Relaxed surfaces of WMg4Nb2O12 (R-3)

Miller indices refer to the conventional cell with roughly a = 5.1 Å, c = 26.9 Å. A slab's termination, or an adsorbate's site, needn't be the most stable one. Unless it was free, the lattice is the bulk crystal's, which may come from another functional.

A (0001) slab (8 Mg, 4 Nb, 24 O and 2 W atoms), relaxed in r2SCAN:
38
Lattice="5.1044 0 0 -2.5522 4.4205 0 0 0 32.176" pbc="T T F"
O 3.23 0.021 8.298
O 0.956 1.613 8.298
O 3.471 2.786 8.298
Mg 0 0 8.551
Nb 0 2.947 9.125
Mg 2.552 1.474 9.548
O -0.691 1.368 10.457
O 1.714 3.138 10.457
O -1.022 4.336 10.457
W 0 0 11.618
O 3.52 0.126 12.696
O 0.902 1.309 12.696
O 3.235 2.985 12.696
Mg 0 2.947 13.477
Nb 2.552 1.474 14.018
O -0.886 1.626 14.908
O 1.588 2.84 14.908
O -0.701 4.375 14.908
Mg 0 0 15.819
Mg 0 2.947 16.357
O 3.517 0.107 17.268
O 0.886 1.321 17.268
O 3.253 2.992 17.268
Nb 2.552 1.474 18.158
Mg 0 0 18.699
O -0.902 1.638 19.48
O 1.584 2.821 19.48
O -0.683 4.382 19.48
W 0 2.947 20.558
O 0.691 1.58 21.72
O -1.53 3.032 21.72
O 0.839 4.23 21.72
Mg 2.552 1.474 22.628
Nb 0 0 23.051
Mg 0 2.947 23.625
O 1.633 0.161 23.878
O 4.149 1.334 23.878
O 1.875 2.926 23.878

A (2 -1 -1 12) slab (28 Mg, 14 Nb, 84 O and 7 W atoms), relaxed in r2SCAN:
133
Lattice="8.8411 0 0 2.947 13.5866 0 0 0 27.7566" pbc="T T F"
O 7.058 1.759 6.858
O 4.285 1.724 7.456
Nb 5.942 1.708 8.165
O 6.38 6.938 8.159
O 5.929 12.838 8.236
O 8.649 13.175 8.422
O 8.643 10.659 8.453
Mg 10.268 11.92 8.499
O 3.054 13.06 8.639
Mg 7.048 5.153 8.734
O 6.02 10.318 8.7
Mg 2.896 1.348 8.778
W 7.37 11.892 8.853
O 2.705 3.468 9.027
O 6.002 3.551 9.002
O 2.661 10.447 9.043
Mg 4.365 11.538 8.951
O 8.683 3.982 9.223
Nb 6.114 8.394 9.233
O 7.401 1.33 9.935
Mg 4.37 3.725 10.049
O 1.245 1.504 10.06
Nb 1.334 3.647 10.235
O 4.582 8.116 10.2
O 4.395 1.599 10.262
O 10.343 8.134 10.266
O 7.552 8.205 10.325
W 8.755 0.175 10.354
Mg 3.035 6.917 10.537
O 7.279 12.122 10.623
O 10.405 12.253 10.591
Mg 7.297 3.207 10.68
Nb 10.618 9.93 10.661
O 1.639 5.458 10.806
O 7.223 5.479 10.766
O 4.463 12.432 10.778
Mg 8.909 6.757 10.88
O 4.373 5.494 11.005
O 3.008 3.216 11.727
O 5.682 3.375 11.839
O 9.044 10.222 11.818
O 3.071 9.936 11.94
O 5.84 10.061 11.887
Mg 8.86 12.261 11.866
O 8.934 3.432 11.991
W 4.326 1.82 12.118
Mg 7.488 8.943 12.141
Nb 5.91 5.46 12.153
Nb 5.723 11.863 12.212
O 8.68 0.5 12.252
O 3.063 0.516 12.37
O 5.828 0.684 12.43
Mg 4.51 8.593 12.482
Mg 2.953 5.003 12.582
O 2.906 7.196 12.592
O 6.076 7.288 12.606
O 8.839 7.431 12.759
O 7.34 11.937 13.309
Mg 1.416 0.67 13.515
O 7.409 5.078 13.549
O 10.164 12.07 13.509
O 4.443 12.076 13.565
O 1.305 5.234 13.702
O 4.579 5.278 13.779
Mg 2.907 10.753 13.762
Nb 7.309 0.335 13.884
W 8.841 3.835 13.878
Nb 10.373 7.336 13.873
O 4.262 2.392 13.978
Mg 8.881 10.505 13.994
O 7.536 2.436 14.054
O 1.432 2.592 14.208
Mg 7.425 7.001 14.241
O 7.346 9.182 14.192
O 10.465 9.187 14.248
O 4.448 9.32 14.447
O 8.843 0.24 14.997
O 2.765 0.383 15.15
O 5.935 0.475 15.165
Mg 5.888 2.667 15.174
O 3.013 6.986 15.326
Mg 7.278 12.664 15.275
O 5.778 7.154 15.387
O 9.003 7.171 15.504
Nb 6.065 9.394 15.544
Nb 2.931 2.21 15.604
W 4.515 5.851 15.638
Mg 4.3 12.314 15.616
O 8.749 4.239 15.765
O 8.717 11.321 15.817
O 3.159 4.296 15.917
Mg 2.928 8.996 15.891
O 2.745 11.035 15.939
O 5.949 11.196 15.87
O 5.833 4.454 16.03
O 4.468 2.176 16.751
Mg 8.773 0.914 16.877
O 1.618 2.192 16.991
O 7.202 2.213 16.95
O 7.325 8.826 16.978
Mg 1.544 4.464 17.077
O 4.509 9.136 17.134
Nb 10.011 11.328 17.095
Mg 5.806 0.754 17.219
O 10.224 9.004 17.165
W 8.927 7.496 17.403
O 4.236 13.053 17.431
Nb 7.507 4.024 17.521
O 4.446 6.072 17.494
O 10.286 13.124 17.49
O 7.206 13.141 17.556
Mg 4.471 3.946 17.707
O 7.596 6.167 17.696
O 1.44 6.341 17.821
O 9 3.689 18.534
Nb 5.674 12.864 18.524
O 6.136 4.203 18.73
O 9.127 10.811 18.714
O 2.839 4.12 18.755
Mg 7.424 9.719 18.805
W 4.418 9.365 18.904
Mg 1.794 2.518 19.022
Mg 5.945 6.323 18.978
O 8.734 8.198 19.117
O 5.768 10.939 19.056
O 3.139 8.082 19.335
Mg 10.361 9.338 19.257
O 3.145 10.598 19.304
O 5.859 8.42 19.52
O 2.461 0.733 19.598
Nb 2.899 5.962 19.592
O 4.556 5.947 20.301
O 1.783 5.911 20.899

A (10-17) slab (16 Mg, 8 Nb, 48 O and 4 W atoms), relaxed in r2SCAN:
76
Lattice="5.1044 0 0 -2.5522 13.6663 0 0 0 26.3951" pbc="T T F"
O 1.655 0.115 7.388
O 1.251 7.302 7.627
O -1.362 11.098 7.92
O 4.309 1.046 8.124
Mg 2.69 12.779 8.171
O 0.774 4.557 8.38
Nb 0.246 6.331 8.746
O -0.63 8.718 8.739
Nb 2.678 0.47 8.794
Mg 0.168 2.64 8.794
O 0.897 12.117 8.762
O 3.44 6.079 9.045
Mg 2.589 7.973 9.042
W -0.124 10.451 9.008
O 2.012 2.241 9.261
Mg 2.556 4.255 9.294
O 1.668 9.729 9.677
O -1.622 13.415 10.038
O 4.163 3.396 10.284
O 1.047 6.887 10.358
O -0.88 10.746 10.604
O 3.562 0.604 10.834
O 1.679 4.279 11.138
O 3.297 8.113 11.246
Mg 2.565 2.295 11.327
Mg 2.53 6.11 11.587
Nb 2.485 9.787 11.557
O 1.871 11.841 11.622
W 2.557 13.622 11.648
O 0.672 1.795 11.838
Nb -0.009 3.753 11.927
Mg 0.004 7.54 12.005
O -0.699 5.554 12.157
Mg 0.003 11.33 12.29
O 0.868 9.363 12.392
O -0.967 13.052 12.656
O 3.471 3.088 12.981
O -1.601 10.258 13.129
O 1.601 6.745 13.266
O 4.185 0.249 13.414
O 0.967 3.951 13.739
O -0.868 7.64 14.003
Mg -0.003 5.673 14.105
O 0.699 11.449 14.238
Mg -0.004 9.462 14.39
Nb 0.009 13.249 14.468
O 1.88 1.541 14.557
W 2.548 3.381 14.747
O 3.233 5.162 14.774
Nb 2.62 7.216 14.838
Mg 2.575 10.892 14.808
Mg -0.013 1.041 15.068
O 1.808 8.89 15.149
O -1.679 12.724 15.257
O 4.095 2.733 15.561
O 0.88 6.257 15.792
O -1.047 10.116 16.037
O 0.942 13.606 16.111
O 1.622 3.587 16.357
O 3.437 7.274 16.718
O 0.54 1.095 17.134
Mg 2.549 12.748 17.101
O 1.664 10.924 17.35
W 0.124 6.552 17.387
Mg 2.515 9.03 17.354
Mg 2.384 0.696 17.601
Nb -0.126 2.867 17.601
O -0.897 4.885 17.633
Nb -0.246 10.671 17.649
O 0.63 8.285 17.656
O -0.774 12.446 18.015
Mg 2.414 4.223 18.224
O 3.348 2.291 18.272
O 1.362 5.905 18.475
O -1.251 9.701 18.768
O 0.897 3.221 19.008

A (1 0 -1 10) slab (20 Mg, 10 Nb, 60 O and 5 W atoms), relaxed in r2SCAN:
95
Lattice="5.1044 0 0 0 17.2482 0 0 0 27.9742" pbc="T T F"
O 1.577 16.353 7.263
O 4.226 0.118 7.888
Mg 0.032 15.569 8.21
O 1.069 13.862 8.369
Nb 2.524 17.078 8.571
O 1.88 1.584 8.749
O 3.823 10.218 8.722
O 3.379 14.988 8.943
Mg 5.067 1.487 8.999
W 2.365 13.5 9.513
O 1.916 11.705 9.586
O 4.234 3.128 9.675
O 3.249 7.707 9.972
Nb 2.754 9.536 9.993
Mg 0.014 11.128 9.999
O 0.908 16.63 9.976
O 1.675 4.246 10.365
O 0.844 9.292 10.412
O 4.179 12.927 10.362
O 3.677 0.536 10.516
Mg 2.575 2.339 10.543
Mg 2.651 5.915 10.719
Mg 5.05 7.566 10.897
O 1.634 14.107 11.034
Nb 0.052 3.779 11.145
O 4.507 5.598 11.21
O 0.744 1.779 11.326
O 3.57 10.309 11.497
W 0.004 17.176 11.57
O 4.395 15.443 11.818
O 1.556 6.895 12.075
Nb 5.021 13.355 12.145
O 0.737 11.668 12.176
O 3.435 3.293 12.344
Mg 2.535 15.003 12.562
O 1.62 16.788 12.608
O 4.207 7.904 12.734
Mg 5.091 9.781 12.801
O 0.965 4.226 13.033
Mg 2.558 11.245 13.01
O 3.401 13.112 13.05
O 4.228 0.534 13.197
Mg 0.003 5.989 13.252
O 1.837 9.322 13.523
Nb 2.542 7.539 13.594
O 0.935 14.137 13.601
O 3.208 5.594 13.818
W 2.552 3.776 13.987
O 1.896 1.959 14.156
Nb 2.562 0.014 14.38
O 4.17 10.664 14.373
O 3.268 15.479 14.451
Mg 5.101 1.564 14.722
O 0.876 7.019 14.777
O 4.139 3.327 14.941
O 1.703 11.69 14.925
Mg 2.546 13.556 14.964
Mg 0.014 15.021 15.173
O 0.897 16.897 15.24
O 3.484 8.013 15.366
Mg 2.569 9.798 15.413
O 1.67 4.26 15.63
Nb 0.084 11.446 15.83
O 4.368 13.133 15.799
O 3.548 0.658 15.899
O 0.71 9.358 16.157
W 5.1 7.625 16.404
O 1.534 14.492 16.477
O 4.361 5.774 16.648
O 0.597 1.954 16.764
Nb 5.052 3.774 16.829
O 3.47 10.694 16.94
Mg 0.055 17.235 17.078
Mg 2.453 1.638 17.255
Mg 2.53 5.213 17.432
O 1.427 7.017 17.458
O 3.429 3.307 17.609
O 0.926 11.874 17.613
O 4.26 15.509 17.562
O 4.197 8.171 17.998
Mg 5.091 13.673 17.975
Nb 2.35 15.266 17.981
O 1.855 17.094 18.002
O 0.87 4.425 18.299
O 3.189 13.096 18.389
W 2.74 11.301 18.461
Mg 0.038 6.066 18.975
O 1.726 9.813 19.031
O 3.224 5.969 19.225
O 1.281 14.583 19.252
Nb 2.581 7.723 19.403
O 4.036 10.939 19.605
Mg 5.072 9.232 19.764
O 0.878 7.435 20.086
O 3.527 8.449 20.711
